Relaxed structures: Cmc21 Rb2Se3(110) on F-43m GaAs(111)B

2 cells of Rb2Se3(110) on 8 of GaAs(111)B, with [001] along [10-1]; the film is strained by +3.7% and +1.4% in the plane and −1.7% along its normal. The learned potential PET-MAD placed the film on the substrate, for up to three pairs of terminations. DFT then relaxed up to 6 Å on each side of the interface, with the rest of the substrate held and the rest of the film rigid, and the same atoms of each slab alone.

The interface (56 As, 56 Ga, 32 Rb and 48 Se atoms), relaxed in r2SCAN+rVV10:
192
Lattice="7.9899 0 0 0 13.8389 0 0 0 60.48" pbc="T T F"
Ga 3.992 2.481 6.929
Ga 2.153 5.671 6.925
Ga 5.836 5.673 6.929
Ga 7.987 9.4 6.929
Ga 1.841 12.592 6.929
Ga 6.148 12.59 6.925
As 7.987 0.291 7.013
As 1.741 3.31 7.01
As 6.244 3.308 7.011
As 3.992 7.21 7.013
As 2.249 10.227 7.011
As 5.736 10.229 7.01
As 0 6.915 7.073
As 3.995 13.834 7.073
Ga 0.002 0.004 9.494
Ga 1.993 3.455 9.491
Ga 5.999 3.454 9.494
Ga 3.997 6.924 9.494
Ga 2.004 10.374 9.494
Ga 5.988 10.374 9.491
Ga 3.998 -0.001 9.569
Ga 0.003 6.918 9.569
As 3.996 4.611 10.348
As 0.001 11.53 10.348
As 1.993 1.155 10.358
As 6.001 1.155 10.359
As 0.002 4.604 10.358
As 2.006 8.074 10.359
As 5.988 8.075 10.358
As 3.997 11.524 10.358
Ga 1.998 1.153 12.795
Ga 5.992 1.153 12.795
Ga 0 4.613 12.795
Ga 3.995 4.613 12.795
Ga 1.998 8.073 12.795
Ga 5.992 8.073 12.795
Ga 0 11.532 12.795
Ga 3.995 11.532 12.795
As 0 2.307 13.611
As 3.995 2.307 13.611
As 1.998 5.766 13.611
As 5.992 5.766 13.611
As 0 9.226 13.611
As 3.995 9.226 13.611
As 1.998 12.686 13.611
As 5.992 12.686 13.611
Ga 0 2.307 16.057
Ga 3.995 2.307 16.057
Ga 1.998 5.766 16.057
Ga 5.992 5.766 16.057
Ga 0 9.226 16.057
Ga 3.995 9.226 16.057
Ga 1.998 12.686 16.057
Ga 5.992 12.686 16.057
As 0 0 16.872
As 3.995 0 16.872
As 1.998 3.46 16.872
As 5.992 3.46 16.872
As 0 6.919 16.872
As 3.995 6.919 16.872
As 1.998 10.379 16.872
As 5.992 10.379 16.872
Ga 0 0 19.319
Ga 3.995 0 19.319
Ga 1.998 3.46 19.319
Ga 5.992 3.46 19.319
Ga 0 6.919 19.319
Ga 3.995 6.919 19.319
Ga 1.998 10.379 19.319
Ga 5.992 10.379 19.319
As 1.998 1.153 20.134
As 5.992 1.153 20.134
As 0 4.613 20.134
As 3.995 4.613 20.134
As 1.998 8.073 20.134
As 5.992 8.073 20.134
As 0 11.532 20.134
As 3.995 11.532 20.134
Ga 1.998 1.153 22.581
Ga 5.992 1.153 22.581
Ga 0 4.613 22.581
Ga 3.995 4.613 22.581
Ga 1.998 8.073 22.581
Ga 5.992 8.073 22.581
Ga 0 11.532 22.581
Ga 3.995 11.532 22.581
As 3.993 2.306 23.11
As 3.993 9.233 23.246
As 2.007 5.77 23.443
As 0.002 2.309 23.48
As 5.995 5.76 23.451
As 7.985 9.225 23.45
As 2.001 12.689 23.456
As 5.986 12.675 23.506
Ga 4.001 2.356 25.415
Ga 4.034 9.252 25.603
Ga 6.06 5.84 25.943
Ga 1.948 5.851 25.919
Ga 7.895 9.071 25.94
Ga 1.897 12.854 25.94
Ga 0.005 2.186 25.993
Ga 6.045 12.761 26.042
As 1.994 10.377 26.486
As 5.894 3.429 26.644
As 3.995 0.195 26.691
As 2.111 3.445 26.664
As 4.045 7.049 26.681
As 5.901 10.297 26.811
As 0.007 6.881 27.003
As 7.976 0.002 27.074
Ga 4.052 2.4 27.982
Ga 4.583 8.806 28.448
Se 2.446 9.916 28.828
Rb 2.322 5.989 29.532
Rb 2.345 13.175 29.689
Se 3.506 2.65 30.271
Se 5.395 7.928 30.587
Se 5.014 1.046 31.333
Rb 0.336 2.286 31.546
Rb 0.475 9.189 31.467
Se 7.56 12.679 31.737
Se 7.738 5.786 31.847
Se 3.664 7.657 32.234
Rb 4.737 10.841 32.711
Rb 4.77 4.288 32.847
Se 3.524 0.214 32.932
Se 1.007 11.936 33.494
Se 1.144 4.968 33.595
Se 7.67 3.447 34.72
Se 7.67 10.366 34.72
Rb 6.426 0.009 34.845
Rb 6.426 6.928 34.845
Rb 2.43 1.446 35.842
Rb 2.43 8.365 35.842
Se 3.685 4.935 35.971
Se 3.685 11.855 35.971
Se 5.044 3.349 37.141
Se 5.044 10.268 37.141
Rb 0.685 4.388 37.843
Rb 0.685 11.308 37.843
Se 7.684 1.015 37.978
Se 7.684 7.934 37.978
Se 3.652 2.63 38.944
Se 3.652 9.55 38.944
Rb 4.679 6.165 39.069
Rb 4.679 13.084 39.069
Se 1.074 0.27 39.785
Se 1.074 7.189 39.785
Se 7.67 5.627 40.944
Se 7.67 12.546 40.944
Rb 6.426 2.188 41.069
Rb 6.426 9.108 41.069
Rb 2.43 3.625 42.066
Rb 2.43 10.545 42.066
Se 3.685 0.195 42.195
Se 3.685 7.115 42.195
Se 5.044 5.529 43.364
Se 5.044 12.448 43.364
Rb 0.685 6.568 44.067
Rb 0.685 13.488 44.067
Se 7.684 3.195 44.202
Se 7.684 10.114 44.202
Se 3.652 4.81 45.168
Se 3.652 11.729 45.168
Rb 4.679 1.425 45.293
Rb 4.679 8.344 45.293
Se 1.074 2.449 46.008
Se 1.074 9.369 46.008
Se 7.67 0.887 47.168
Se 7.67 7.806 47.168
Rb 6.426 4.368 47.293
Rb 6.426 11.287 47.293
Rb 2.43 5.805 48.289
Rb 2.43 12.724 48.289
Se 3.685 2.375 48.419
Se 3.685 9.294 48.419
Se 5.043 0.796 49.613
Se 5.043 7.716 49.613
Rb 0.672 1.793 50.35
Rb 0.672 8.712 50.35
Se 7.657 5.321 50.351
Se 7.657 12.241 50.351
Se 3.679 0.144 51.464
Rb 4.539 3.663 51.505
Se 3.679 7.064 51.464
Rb 4.539 10.583 51.505
Se 0.893 4.567 52.252
Se 0.893 11.486 52.252
Rb 6.613 6.793 53.369
Rb 6.613 13.713 53.369
Se 7.335 3.312 53.532
Se 7.335 10.231 53.532

The strained slab of Cmc21 Rb2Se3(110) alone (32 Rb and 48 Se atoms), relaxed in r2SCAN+rVV10:
80
Lattice="7.9899 0 0 0 13.8389 0 0 0 38.4" pbc="T T F"
Se 3.402 2.511 7.278
Se 3.399 9.432 7.279
Rb 2.622 5.933 7.415
Rb 2.622 12.855 7.413
Se 4.906 1.193 8.537
Se 4.905 8.114 8.536
Rb 0.553 2.159 9.257
Se 7.675 5.67 9.331
Rb 0.55 9.08 9.255
Se 7.674 12.589 9.331
Se 3.652 0.472 10.424
Rb 4.681 3.993 10.429
Se 3.653 7.391 10.424
Rb 4.677 10.913 10.428
Se 1.071 4.992 11.156
Se 1.071 11.912 11.156
Se 7.685 3.437 12.349
Se 7.685 10.356 12.349
Rb 6.44 6.918 12.474
Rb 6.44 13.837 12.474
Rb 2.445 1.435 13.471
Rb 2.445 8.355 13.471
Se 3.7 4.925 13.6
Se 3.7 11.844 13.6
Se 5.059 3.338 14.769
Se 5.059 10.258 14.769
Rb 0.699 4.378 15.472
Rb 0.699 11.298 15.472
Se 7.699 1.004 15.607
Se 7.699 7.924 15.607
Se 3.666 2.62 16.573
Se 3.666 9.539 16.573
Rb 4.694 6.154 16.698
Rb 4.694 13.074 16.698
Se 1.088 0.259 17.413
Se 1.088 7.179 17.413
Se 7.685 5.616 18.573
Se 7.685 12.536 18.573
Rb 6.44 2.178 18.698
Rb 6.44 9.097 18.698
Rb 2.445 3.615 19.694
Rb 2.445 10.534 19.694
Se 3.7 0.185 19.824
Se 3.7 7.104 19.824
Se 5.059 5.518 20.993
Se 5.059 12.437 20.993
Rb 0.699 6.558 21.696
Rb 0.699 13.477 21.696
Se 7.699 3.184 21.83
Se 7.699 10.104 21.83
Se 3.666 4.8 22.797
Se 3.666 11.719 22.797
Rb 4.694 1.414 22.922
Rb 4.694 8.334 22.922
Se 1.088 2.439 23.637
Se 1.088 9.358 23.637
Se 7.685 0.876 24.796
Se 7.685 7.796 24.796
Rb 6.44 4.357 24.921
Rb 6.44 11.277 24.921
Rb 2.445 5.795 25.918
Rb 2.445 12.714 25.918
Se 3.7 2.365 26.048
Se 3.7 9.284 26.048
Se 5.057 0.786 27.242
Se 5.057 7.705 27.242
Rb 0.686 1.782 27.978
Se 7.671 5.311 27.98
Rb 0.686 8.702 27.978
Se 7.671 12.23 27.98
Se 3.694 0.134 29.093
Rb 4.554 3.653 29.134
Se 3.694 7.053 29.093
Rb 4.554 10.573 29.134
Se 0.908 4.556 29.88
Se 0.908 11.476 29.88
Rb 6.628 6.783 30.998
Rb 6.628 13.703 30.998
Se 7.349 3.301 31.16
Se 7.349 10.221 31.16

The interface (56 As, 56 Ga, 32 Rb and 48 Se atoms), relaxed in r2SCAN+rVV10:
192
Lattice="7.9899 0 0 0 13.8389 0 0 0 64" pbc="T T F"
As 5.987 5.761 7.622
As 1.992 12.681 7.622
Ga 5.987 3.704 9.18
Ga 4.208 6.794 9.189
Ga 7.767 6.79 9.191
Ga 1.992 10.624 9.18
Ga 0.213 13.713 9.189
Ga 3.772 13.71 9.191
As 5.984 1.148 9.709
As 1.989 8.068 9.709
Ga 1.994 3.463 10.064
Ga 5.989 10.382 10.064
As 1.994 1.129 10.329
As 4.017 4.624 10.332
As 7.96 4.619 10.329
As 5.988 8.049 10.329
As 0.022 11.543 10.332
As 3.965 11.538 10.329
Ga 5.992 1.155 12.426
Ga 1.997 8.075 12.426
Ga 1.997 1.166 12.75
Ga 0.011 4.606 12.75
Ga 3.985 4.607 12.753
Ga 5.992 8.085 12.75
Ga 4.006 11.526 12.75
Ga 7.98 11.526 12.753
As 0 2.307 13.484
As 3.995 2.307 13.484
As 1.998 5.766 13.484
As 5.992 5.766 13.484
As 0 9.226 13.484
As 3.995 9.226 13.484
As 1.998 12.686 13.484
As 5.992 12.686 13.484
Ga 0 2.307 15.931
Ga 3.995 2.307 15.931
Ga 1.998 5.766 15.931
Ga 5.992 5.766 15.931
Ga 0 9.226 15.931
Ga 3.995 9.226 15.931
Ga 1.998 12.686 15.931
Ga 5.992 12.686 15.931
As 0 0 16.746
As 3.995 0 16.746
As 1.998 3.46 16.746
As 5.992 3.46 16.746
As 0 6.919 16.746
As 3.995 6.919 16.746
As 1.998 10.379 16.746
As 5.992 10.379 16.746
Ga 0 0 19.193
Ga 3.995 0 19.193
Ga 1.998 3.46 19.193
Ga 5.992 3.46 19.193
Ga 0 6.919 19.193
Ga 3.995 6.919 19.193
Ga 1.998 10.379 19.193
Ga 5.992 10.379 19.193
As 1.998 1.153 20.008
As 5.992 1.153 20.008
As 0 4.613 20.008
As 3.995 4.613 20.008
As 1.998 8.073 20.008
As 5.992 8.073 20.008
As 0 11.532 20.008
As 3.995 11.532 20.008
Ga 1.998 1.153 22.454
Ga 5.992 1.153 22.454
Ga 0 4.613 22.454
Ga 3.995 4.613 22.454
Ga 1.998 8.073 22.454
Ga 5.992 8.073 22.454
Ga 0 11.532 22.454
Ga 3.995 11.532 22.454
As 0 2.307 23.27
As 3.995 2.307 23.27
As 1.998 5.766 23.27
As 5.992 5.766 23.27
As 0 9.226 23.27
As 3.995 9.226 23.27
As 1.998 12.686 23.27
As 5.992 12.686 23.27
Ga 0.007 2.294 25.723
Ga 3.992 2.32 25.74
Ga 2.008 5.787 25.724
Ga 5.986 5.787 25.73
Ga 3.985 9.199 25.714
Ga 7.987 9.215 25.735
Ga 1.978 12.703 25.713
Ga 6.01 12.697 25.718
As 0 0.004 26.513
As 6.022 3.477 26.546
As 3.995 6.918 26.532
As 2.016 10.402 26.513
As 5.958 10.387 26.514
As 3.994 13.818 26.539
As 1.975 3.489 26.561
As 0.005 6.895 26.598
Ga 0.008 0.017 28.941
Ga 3.986 0.496 28.924
Ga 5.572 3.243 28.941
Ga 1.566 10.124 28.888
Ga 6.41 10.088 28.887
Ga 2.454 3.227 28.957
Ga 3.99 6.891 28.97
Ga 0.025 7.399 29.03
As 1.947 1.114 30.021
As 6.048 1.114 30.002
As 5.897 8.041 30.042
As 2.111 8.1 30.043
As 7.968 11.592 29.953
As 4.017 4.683 30.089
Se 0.71 5.426 32.423
Se 1.132 12.475 32.54
Rb 7.954 2.107 32.74
Rb 7.94 9.12 32.672
Se 2.189 6.794 33.633
Se 2.41 0.096 33.94
Rb 5.735 5.839 34.195
Rb 5.938 12.774 34.264
Se 5.018 9.304 34.544
Se 5.026 2.344 34.605
Rb 2.029 4.052 35.615
Se 1.005 7.519 35.557
Rb 2.071 10.982 35.627
Se 0.965 0.691 35.713
Se 6.427 3.106 36.37
Se 6.399 10.004 36.354
Se 5.035 4.657 37.531
Se 5.035 11.576 37.531
Rb 3.79 1.175 37.656
Rb 3.79 8.095 37.656
Rb 7.785 6.658 38.652
Rb 7.785 13.577 38.652
Se 1.05 3.168 38.782
Se 1.05 10.088 38.782
Se 2.409 4.755 39.951
Se 2.409 11.674 39.951
Rb 6.039 3.715 40.654
Rb 6.039 10.634 40.654
Se 5.049 0.169 40.788
Se 5.049 7.089 40.788
Se 1.016 5.473 41.755
Se 1.016 12.393 41.755
Rb 2.044 1.939 41.88
Rb 2.044 8.858 41.88
Se 6.428 0.914 42.595
Se 6.428 7.834 42.595
Se 5.035 2.477 43.754
Se 5.035 9.396 43.754
Rb 3.79 5.915 43.879
Rb 3.79 12.835 43.879
Rb 7.785 4.478 44.876
Rb 7.785 11.398 44.876
Se 1.05 0.989 45.005
Se 1.05 7.908 45.005
Se 2.409 2.575 46.175
Se 2.409 9.494 46.175
Rb 6.039 1.535 46.877
Rb 6.039 8.455 46.877
Se 5.049 4.909 47.012
Se 5.049 11.828 47.012
Se 1.016 3.293 47.978
Se 1.016 10.213 47.978
Rb 2.044 6.679 48.103
Rb 2.044 13.598 48.103
Se 6.428 5.654 48.819
Se 6.428 12.573 48.819
Se 5.035 0.297 49.978
Se 5.035 7.217 49.978
Rb 3.79 3.736 50.103
Rb 3.79 10.655 50.103
Rb 7.785 2.299 51.1
Rb 7.785 9.218 51.1
Se 1.05 5.729 51.229
Se 1.05 12.648 51.229
Se 2.407 0.388 52.424
Se 2.407 7.307 52.424
Se 5.021 2.782 53.161
Rb 6.026 6.311 53.16
Se 5.021 9.701 53.161
Rb 6.026 13.23 53.16
Se 1.043 1.04 54.274
Rb 1.904 4.44 54.316
Se 1.043 7.959 54.274
Rb 1.904 11.359 54.316
Se 6.247 3.537 55.062
Se 6.247 10.456 55.062
Rb 3.978 1.31 56.179
Rb 3.978 8.229 56.179
Se 4.699 4.792 56.342
Se 4.699 11.711 56.342
